Relaxed structures from a DFT study of Sb on Si's site at the Frank partial of interstitial type in Si (Fd-3m)

They can include metastable forms and reference structures, such as a clean host or a free molecule. Learned potentials proposed many of the starting structures, and made any amorphous part.

The defect in the dipole's cell (SbSi623, charge +1), relaxed in r2SCAN:
624
Lattice="20.0514 -20.3168 -0.0005 20.2121 20.3168 -0.0013 0 0 15.3992" pbc="T T T"
Si 25.36 -12.391 0.02
Si 18.651 -9.761 0.019
Si 14.103 -9.164 0.003
Si 20.898 -9.005 0.039
Si 14.127 -6.771 0.042
Si 25.557 6.786 0.041
Si 18.796 9.021 0.039
Si 25.571 9.178 0.002
Si 21.044 9.77 0.017
Si 14.337 12.402 0.02
Si 25.377 -10.048 0.058
Si 27.661 -9.515 0.103
Si 27.656 -7.133 0.119
Si 20.924 -6.655 0.079
Si 29.92 -6.551 0.131
Si 23.203 -5.966 0.1
Si 16.36 -5.892 0.067
Si 23.244 -3.59 0.14
Si 16.378 -3.511 0.118
Si 11.793 -2.807 0.12
Si 18.657 -2.733 0.128
Si 21.033 2.752 0.128
Si 27.891 2.825 0.119
Si 23.311 3.532 0.117
Si 16.45 3.607 0.14
Si 23.323 5.912 0.066
Si 16.493 5.983 0.1
Si 9.779 6.564 0.132
Si 18.772 6.671 0.078
Si 12.042 7.147 0.119
Si 12.042 9.529 0.103
Si 14.324 10.058 0.058
Si 29.937 -4.154 0.176
Si 25.531 -2.882 0.167
Si 18.708 -0.361 0.192
Si 20.984 0.38 0.192
Si 14.163 2.902 0.167
Si 9.759 4.167 0.177
Si 25.518 -0.46 0.279
Si 14.17 0.482 0.279
Si 11.912 -0.291 0.425
Si 27.778 0.308 0.424
Si 8.302 -1.339 1.472
Si 31.389 1.35 1.47
Si 6.015 -1.137 1.597
Si 33.676 1.146 1.595
Si 19.748 -19.154 1.746
Si 35.846 -1.947 1.736
Si 33.737 -1.116 1.653
Si 5.957 1.125 1.655
Si 3.847 1.954 1.738
Si 37.814 1.975 1.73
Si 22.091 18.346 1.73
Si 19.943 19.153 1.747
Si 17.561 -16.001 1.833
Si 6.384 -4.769 1.84
Si 8.501 -3.635 1.839
Si 31.185 3.645 1.837
Si 33.303 4.778 1.837
Si 22.131 16.005 1.834
Si 24.122 -16.063 1.867
Si 19.755 -15.21 1.852
Si 26.446 -13.252 1.943
Si 13.073 -13.214 1.865
Si 19.757 -12.878 1.893
Si 15.255 -12.235 1.883
Si 21.989 -12.145 1.918
Si 15.262 -9.878 1.921
Si 10.792 -9.575 1.885
Si 17.489 -9.013 1.927
Si 10.847 -7.196 1.886
Si 33.331 -4.73 1.896
Si 35.626 -4.247 1.867
Si 6.366 4.74 1.897
Si 28.832 7.208 1.885
Si 22.19 9.031 1.946
Si 28.874 9.587 1.887
Si 24.417 9.887 1.924
Si 17.705 12.154 1.918
Si 24.428 12.244 1.886
Si 19.939 12.882 1.896
Si 26.61 13.222 1.865
Si 13.253 13.261 1.944
Si 19.937 15.213 1.853
Si 28.747 -10.437 2.028
Si 22.016 -9.81 1.957
Si 24.291 -9.178 1.984
Si 31.002 -7.488 2.04
Si 24.311 -6.815 2.02
Si 17.516 -6.65 1.984
Si 26.591 -6.196 2.046
Si 12.967 -6.027 1.967
Si 19.778 -5.875 2.004
Si 12.961 -3.589 2.034
Si 19.812 -3.512 2.048
Si 15.219 -2.724 2.045
Si 24.464 2.75 2.049
Si 19.881 3.532 2.049
Si 26.724 3.608 2.033
Si 19.913 5.895 2.007
Si 26.712 6.044 1.969
Si 13.107 6.212 2.048
Si 22.174 6.669 1.987
Si 15.387 6.83 2.021
Si 8.697 7.5 2.041
Si 15.41 9.193 1.986
Si 17.684 9.82 1.961
Si 10.96 10.45 2.03
Si 26.625 -3.788 2.082
Si 28.903 -3.145 2.135
Si 22.1 -2.783 2.067
Si 22.124 -0.407 2.124
Si 17.568 0.426 2.124
Si 17.593 2.802 2.067
Si 10.792 3.16 2.136
Si 13.07 3.805 2.083
Si 15.3 -0.331 2.175
Si 24.39 0.354 2.176
Si 28.814 -0.707 2.423
Si 10.877 0.722 2.424
Si 8.828 -0.069 3.335
Si 30.864 0.079 3.333
Si 5.04 -1.929 3.544
Si 34.654 1.935 3.542
Si 32.537 -1.586 3.571
Si 2.885 -1.163 3.646
Si 36.808 1.166 3.643
Si 7.156 1.596 3.575
Si 20.764 -18.356 3.675
Si 36.846 -1.147 3.66
Si 2.851 1.149 3.661
Si 18.932 18.352 3.677
Si 20.84 -16.016 3.763
Si 23.052 -15.267 3.795
Si 16.463 -15.237 3.763
Si 23.085 -12.952 3.836
Si 16.423 -12.916 3.8
Si 18.634 -12.108 3.818
Si 11.932 -10.237 3.81
Si 18.658 -9.766 3.824
Si 14.084 -9.161 3.834
Si 9.7 -6.541 3.801
Si 5.182 -4.218 3.756
Si 9.724 -4.15 3.787
Si 32.249 -3.872 3.817
Si 7.448 3.881 3.819
Si 29.961 4.162 3.785
Si 34.506 4.224 3.752
Si 29.98 6.552 3.8
Si 32.113 7.715 3.791
Si 27.733 10.247 3.815
Si 21.049 12.11 3.825
Si 27.78 12.611 3.794
Si 23.261 12.918 3.807
Si 16.615 12.959 3.84
Si 23.226 15.24 3.765
Si 16.644 15.272 3.796
Si 18.861 16.01 3.773
Si 25.364 -12.392 3.869
Si 25.391 -10.049 3.898
Si 27.671 -9.515 3.948
Si 20.902 -8.998 3.881
Si 14.121 -6.767 3.889
Si 20.927 -6.649 3.922
Si 23.207 -5.964 3.947
Si 16.351 -5.875 3.899
Si 23.324 5.912 3.916
Si 16.493 5.982 3.95
Si 18.771 6.67 3.928
Si 25.558 6.786 3.891
Si 18.796 9.021 3.889
Si 25.574 9.178 3.852
Si 21.044 9.77 3.867
Si 14.323 10.059 3.908
Si 14.336 12.402 3.87
Si 27.658 -7.132 3.967
Si 29.921 -6.55 3.98
Si 29.937 -4.153 4.025
Si 23.246 -3.588 3.988
Si 16.374 -3.499 3.961
Si 25.532 -2.881 4.016
Si 11.794 -2.808 3.969
Si 18.657 -2.732 3.976
Si 18.709 -0.36 4.041
Si 20.984 0.381 4.041
Si 21.033 2.753 3.977
Si 27.891 2.825 3.968
Si 14.163 2.899 4.017
Si 23.311 3.532 3.967
Si 16.45 3.607 3.99
Si 9.759 4.167 4.026
Si 9.779 6.564 3.981
Si 12.042 7.147 3.969
Si 12.039 9.529 3.952
Si 25.519 -0.459 4.128
Si 14.172 0.478 4.129
Si 11.912 -0.292 4.275
Si 27.779 0.308 4.274
Si 8.303 -1.339 5.322
Si 31.388 1.349 5.319
Si 6.015 -1.137 5.447
Si 33.675 1.143 5.443
Si 33.737 -1.118 5.502
Si 5.957 1.124 5.505
Si 19.75 -19.152 5.597
Si 17.4 -8.953 5.636
Si 35.847 -1.947 5.586
Si 3.846 1.953 5.587
Si 37.814 1.972 5.579
Si 22.091 18.346 5.58
Si 19.944 19.154 5.597
Si 24.123 -16.065 5.717
Si 17.559 -16.004 5.681
Si 19.762 -15.234 5.693
Si 13.068 -13.215 5.714
Si 19.774 -12.906 5.712
Si 15.253 -12.242 5.725
Si 10.798 -9.575 5.739
Si 10.848 -7.196 5.737
Si 6.385 -4.769 5.69
Si 33.331 -4.73 5.746
Si 35.626 -4.247 5.717
Si 8.502 -3.635 5.689
Si 31.183 3.644 5.686
Si 6.366 4.739 5.747
Si 33.301 4.775 5.686
Si 28.834 7.209 5.735
Si 28.879 9.588 5.74
Si 24.428 12.244 5.736
Si 19.939 12.883 5.746
Si 26.61 13.222 5.715
Si 19.937 15.213 5.702
Si 22.131 16.005 5.684
Si 26.448 -13.252 5.793
Si 22.001 -12.152 5.771
Si 15.217 -9.884 5.759
Si 22.053 -9.815 5.775
Si 24.32 -9.176 5.825
Si 17.506 -6.61 5.822
Si 12.966 -6.027 5.817
Si 19.784 -5.873 5.847
Si 26.713 6.045 5.819
Si 22.174 6.669 5.837
Si 22.191 9.031 5.795
Si 15.409 9.193 5.835
Si 17.684 9.82 5.81
Si 24.418 9.887 5.774
Si 17.705 12.154 5.768
Si 13.253 13.261 5.794
Si 28.745 -10.437 5.88
Si 31.002 -7.487 5.89
Si 24.316 -6.811 5.867
Si 26.595 -6.193 5.896
Si 26.627 -3.786 5.931
Si 12.961 -3.59 5.884
Si 19.812 -3.508 5.898
Si 22.103 -2.781 5.916
Si 15.221 -2.73 5.899
Si 17.593 2.801 5.917
Si 24.465 2.751 5.899
Si 19.881 3.531 5.899
Si 26.725 3.608 5.884
Si 13.07 3.805 5.933
Si 19.913 5.894 5.857
Si 13.107 6.212 5.897
Si 15.387 6.83 5.871
Si 8.698 7.5 5.891
Si 10.959 10.45 5.881
Si 28.905 -3.144 5.985
Si 22.124 -0.405 5.974
Si 15.301 -0.335 6.027
Si 17.568 0.425 5.974
Si 24.391 0.355 6.026
Si 10.792 3.159 5.986
Si 28.815 -0.706 6.274
Si 10.877 0.721 6.274
Si 8.828 -0.069 7.184
Si 30.865 0.079 7.183
Si 5.039 -1.928 7.394
Si 32.537 -1.586 7.423
Si 7.156 1.596 7.425
Si 34.65 1.927 7.391
Si 20.763 -18.351 7.528
Si 2.884 -1.162 7.496
Si 36.845 -1.147 7.51
Si 2.849 1.151 7.512
Si 36.808 1.166 7.494
Si 18.932 18.352 7.527
Si 20.838 -16.009 7.623
Si 16.453 -15.259 7.616
Si 23.053 -15.27 7.646
Si 5.181 -4.218 7.605
Si 9.724 -4.15 7.637
Si 29.963 4.163 7.636
Si 34.496 4.213 7.604
Si 32.115 7.716 7.644
Si 27.78 12.611 7.644
Si 23.226 15.24 7.614
Si 16.644 15.272 7.645
Si 18.861 16.01 7.623
Si 23.091 -12.956 7.691
Si 16.387 -12.94 7.657
Si 25.367 -12.392 7.72
Si 18.641 -12.296 7.673
Si 11.942 -10.237 7.666
Sb 18.654 -9.751 7.72
Si 14.098 -9.156 7.703
Si 21.097 -8.941 7.74
Si 14.119 -6.765 7.742
Si 9.701 -6.541 7.652
Si 32.249 -3.872 7.668
Si 7.448 3.881 7.669
Si 29.981 6.553 7.651
Si 25.558 6.786 7.741
Si 18.796 9.021 7.738
Si 25.574 9.178 7.702
Si 21.044 9.77 7.717
Si 27.733 10.247 7.665
Si 21.049 12.11 7.675
Si 14.336 12.402 7.72
Si 23.261 12.918 7.657
Si 16.615 12.959 7.69
Si 25.384 -10.049 7.758
Si 27.667 -9.515 7.802
Si 27.657 -7.132 7.819
Si 20.942 -6.606 7.779
Si 29.921 -6.55 7.831
Si 16.352 -5.892 7.767
Si 23.226 -5.946 7.8
Si 23.254 -3.574 7.84
Si 16.378 -3.51 7.817
Si 11.794 -2.809 7.819
Si 18.658 -2.734 7.828
Si 21.033 2.752 7.827
Si 27.893 2.826 7.819
Si 23.311 3.532 7.817
Si 16.45 3.607 7.839
Si 23.324 5.912 7.766
Si 16.493 5.982 7.799
Si 9.779 6.564 7.831
Si 18.771 6.67 7.778
Si 12.042 7.147 7.819
Si 12.039 9.529 7.802
Si 14.323 10.059 7.758
Si 29.937 -4.153 7.875
Si 25.539 -2.873 7.867
Si 18.708 -0.361 7.892
Si 20.984 0.38 7.892
Si 14.163 2.899 7.867
Si 9.759 4.167 7.876
Si 25.522 -0.454 7.979
Si 14.172 0.478 7.979
Si 11.913 -0.292 8.124
Si 27.782 0.311 8.124
Si 8.303 -1.339 9.172
Si 31.389 1.349 9.171
Si 6.015 -1.137 9.296
Si 33.676 1.143 9.297
Si 19.75 -19.152 9.449
Si 35.847 -1.947 9.436
Si 33.737 -1.118 9.354
Si 5.957 1.124 9.355
Si 3.847 1.953 9.438
Si 37.814 1.972 9.431
Si 22.091 18.346 9.43
Si 19.944 19.154 9.448
Si 17.559 -16.004 9.538
Si 6.385 -4.769 9.539
Si 8.502 -3.635 9.539
Si 31.183 3.644 9.539
Si 33.301 4.775 9.54
Si 22.131 16.005 9.534
Si 24.123 -16.065 9.57
Si 19.762 -15.233 9.563
Si 26.447 -13.252 9.645
Si 13.068 -13.215 9.568
Si 19.773 -12.905 9.629
Si 15.253 -12.242 9.598
Si 22 -12.152 9.616
Si 15.217 -9.884 9.641
Si 10.798 -9.575 9.591
Si 10.848 -7.196 9.587
Si 33.331 -4.73 9.596
Si 35.626 -4.247 9.567
Si 6.366 4.739 9.597
Si 28.834 7.209 9.586
Si 22.191 9.031 9.645
Si 28.878 9.588 9.589
Si 24.418 9.887 9.623
Si 17.705 12.155 9.618
Si 24.428 12.244 9.585
Si 19.939 12.883 9.596
Si 26.61 13.222 9.565
Si 13.253 13.261 9.644
Si 19.937 15.213 9.552
Si 28.745 -10.437 9.732
Si 22.053 -9.816 9.698
Si 24.32 -9.176 9.696
Si 31.001 -7.487 9.74
Si 24.315 -6.811 9.725
Si 17.505 -6.607 9.704
Si 26.595 -6.193 9.748
Si 12.966 -6.027 9.673
Si 19.785 -5.873 9.718
Si 12.961 -3.59 9.735
Si 19.812 -3.508 9.75
Si 24.465 2.751 9.749
Si 19.881 3.531 9.748
Si 26.725 3.608 9.734
Si 19.913 5.894 9.706
Si 26.713 6.045 9.669
Si 13.107 6.212 9.747
Si 22.174 6.669 9.687
Si 15.387 6.83 9.721
Si 8.698 7.5 9.742
Si 15.409 9.193 9.685
Si 17.684 9.82 9.66
Si 10.959 10.45 9.731
Si 17.398 -8.954 9.809
Si 26.627 -3.786 9.783
Si 28.905 -3.144 9.835
Si 22.103 -2.781 9.769
Si 15.221 -2.73 9.75
Si 22.124 -0.405 9.825
Si 17.568 0.425 9.824
Si 17.593 2.801 9.767
Si 10.792 3.159 9.836
Si 13.07 3.805 9.782
Si 15.301 -0.335 9.876
Si 24.391 0.355 9.876
Si 28.815 -0.706 10.124
Si 10.877 0.722 10.124
Si 8.828 -0.069 11.034
Si 30.865 0.079 11.034
Si 5.039 -1.929 11.243
Si 34.654 1.935 11.242
Si 32.537 -1.586 11.273
Si 2.885 -1.163 11.346
Si 36.808 1.166 11.346
Si 7.156 1.596 11.275
Si 20.764 -18.356 11.381
Si 36.846 -1.147 11.361
Si 2.851 1.149 11.363
Si 18.932 18.351 11.377
Si 20.84 -16.017 11.484
Si 23.052 -15.267 11.497
Si 16.463 -15.237 11.468
Si 23.084 -12.953 11.545
Si 16.423 -12.916 11.515
Si 18.634 -12.108 11.532
Si 11.932 -10.237 11.523
Si 9.7 -6.541 11.503
Si 5.182 -4.218 11.455
Si 9.724 -4.15 11.487
Si 32.249 -3.872 11.518
Si 7.447 3.881 11.519
Si 29.961 4.162 11.487
Si 34.506 4.224 11.455
Si 29.979 6.552 11.501
Si 32.113 7.715 11.497
Si 27.733 10.247 11.515
Si 21.049 12.11 11.524
Si 27.78 12.611 11.494
Si 23.261 12.918 11.506
Si 16.615 12.959 11.54
Si 23.226 15.24 11.464
Si 16.644 15.272 11.495
Si 18.861 16.01 11.473
Si 25.364 -12.392 11.571
Si 25.391 -10.049 11.619
Si 18.658 -9.767 11.613
Si 14.083 -9.161 11.572
Si 20.902 -8.998 11.597
Si 14.121 -6.767 11.595
Si 20.927 -6.649 11.636
Si 16.351 -5.875 11.635
Si 23.324 5.912 11.615
Si 16.493 5.982 11.649
Si 18.771 6.67 11.628
Si 25.558 6.786 11.591
Si 18.796 9.021 11.588
Si 25.574 9.178 11.551
Si 21.044 9.77 11.566
Si 14.323 10.059 11.608
Si 14.336 12.402 11.569
Si 27.671 -9.515 11.656
Si 27.658 -7.132 11.67
Si 29.921 -6.55 11.681
Si 23.207 -5.963 11.652
Si 29.937 -4.153 11.726
Si 23.246 -3.588 11.691
Si 16.374 -3.499 11.674
Si 25.532 -2.88 11.717
Si 11.794 -2.809 11.67
Si 18.657 -2.732 11.681
Si 18.709 -0.36 11.742
Si 20.984 0.381 11.742
Si 21.033 2.753 11.677
Si 27.891 2.825 11.669
Si 14.163 2.899 11.716
Si 23.311 3.533 11.667
Si 16.45 3.607 11.689
Si 9.759 4.167 11.726
Si 9.779 6.564 11.682
Si 12.042 7.147 11.669
Si 12.039 9.529 11.652
Si 25.519 -0.459 11.829
Si 14.172 0.478 11.829
Si 11.913 -0.292 11.974
Si 27.779 0.308 11.974
Si 8.302 -1.339 13.021
Si 31.39 1.35 13.02
Si 6.015 -1.137 13.146
Si 33.677 1.146 13.146
Si 33.737 -1.116 13.203
Si 5.957 1.125 13.205
Si 19.748 -19.154 13.301
Si 35.847 -1.947 13.286
Si 3.847 1.954 13.288
Si 37.815 1.974 13.28
Si 22.091 18.346 13.281
Si 19.943 19.153 13.298
Si 24.122 -16.063 13.42
Si 17.561 -16.001 13.386
Si 19.755 -15.21 13.404
Si 13.073 -13.213 13.417
Si 19.757 -12.878 13.45
Si 15.255 -12.235 13.44
Si 10.791 -9.575 13.446
Si 10.847 -7.196 13.438
Si 6.384 -4.769 13.389
Si 33.331 -4.73 13.446
Si 35.626 -4.247 13.417
Si 8.501 -3.635 13.388
Si 31.185 3.645 13.388
Si 6.366 4.74 13.448
Si 33.303 4.778 13.389
Si 28.832 7.208 13.436
Si 28.874 9.587 13.441
Si 24.428 12.244 13.435
Si 19.939 12.882 13.445
Si 26.61 13.222 13.414
Si 19.937 15.213 13.402
Si 22.131 16.005 13.384
Si 26.446 -13.252 13.495
Si 21.99 -12.145 13.469
Si 15.262 -9.878 13.478
Si 22.015 -9.81 13.515
Si 24.291 -9.178 13.536
Si 17.489 -9.013 13.516
Si 17.516 -6.65 13.541
Si 12.966 -6.027 13.524
Si 26.712 6.044 13.519
Si 22.174 6.669 13.536
Si 22.19 9.031 13.494
Si 15.41 9.192 13.534
Si 17.684 9.819 13.51
Si 24.417 9.887 13.473
Si 17.705 12.154 13.468
Si 13.253 13.261 13.494
Si 28.747 -10.437 13.584
Si 31.002 -7.488 13.591
Si 24.311 -6.815 13.573
Si 26.591 -6.196 13.597
Si 19.778 -5.875 13.561
Si 26.625 -3.788 13.632
Si 12.961 -3.589 13.586
Si 19.812 -3.512 13.6
Si 22.1 -2.783 13.618
Si 15.219 -2.724 13.605
Si 24.464 2.75 13.599
Si 17.593 2.802 13.617
Si 19.881 3.532 13.598
Si 26.724 3.608 13.584
Si 13.07 3.805 13.632
Si 19.912 5.895 13.556
Si 13.108 6.212 13.596
Si 15.387 6.83 13.571
Si 8.697 7.5 13.592
Si 10.96 10.45 13.582
Si 28.903 -3.145 13.685
Si 22.124 -0.407 13.674
Si 15.3 -0.331 13.729
Si 17.568 0.426 13.674
Si 24.39 0.354 13.726
Si 10.792 3.16 13.685
Si 28.814 -0.707 13.974
Si 10.877 0.722 13.973
Si 8.828 -0.069 14.884
Si 30.865 0.079 14.883
Si 5.038 -1.928 15.093
Si 32.537 -1.586 15.122
Si 7.156 1.596 15.124
Si 34.654 1.936 15.092
Si 20.762 -18.347 15.227
Si 2.884 -1.161 15.196
Si 36.846 -1.146 15.21
Si 2.848 1.152 15.212
Si 36.808 1.167 15.194
Si 18.931 18.35 15.227
Si 20.834 -16.004 15.323
Si 23.05 -15.264 15.346
Si 16.463 -15.233 15.315
Si 5.181 -4.217 15.305
Si 9.723 -4.149 15.337
Si 29.962 4.162 15.336
Si 34.508 4.226 15.303
Si 32.114 7.716 15.344
Si 27.778 12.611 15.344
Si 23.226 15.239 15.314
Si 16.644 15.271 15.345
Si 18.86 16.008 15.322
Si 23.081 -12.95 15.39
Si 16.427 -12.911 15.357
Si 18.639 -12.102 15.375
Si 11.944 -10.236 15.366
Si 9.699 -6.54 15.352
Si 32.249 -3.871 15.367
Si 7.448 3.881 15.369
Si 29.981 6.553 15.35
Si 27.728 10.247 15.365
Si 21.049 12.11 15.374
Si 23.261 12.918 15.356
Si 16.615 12.958 15.39
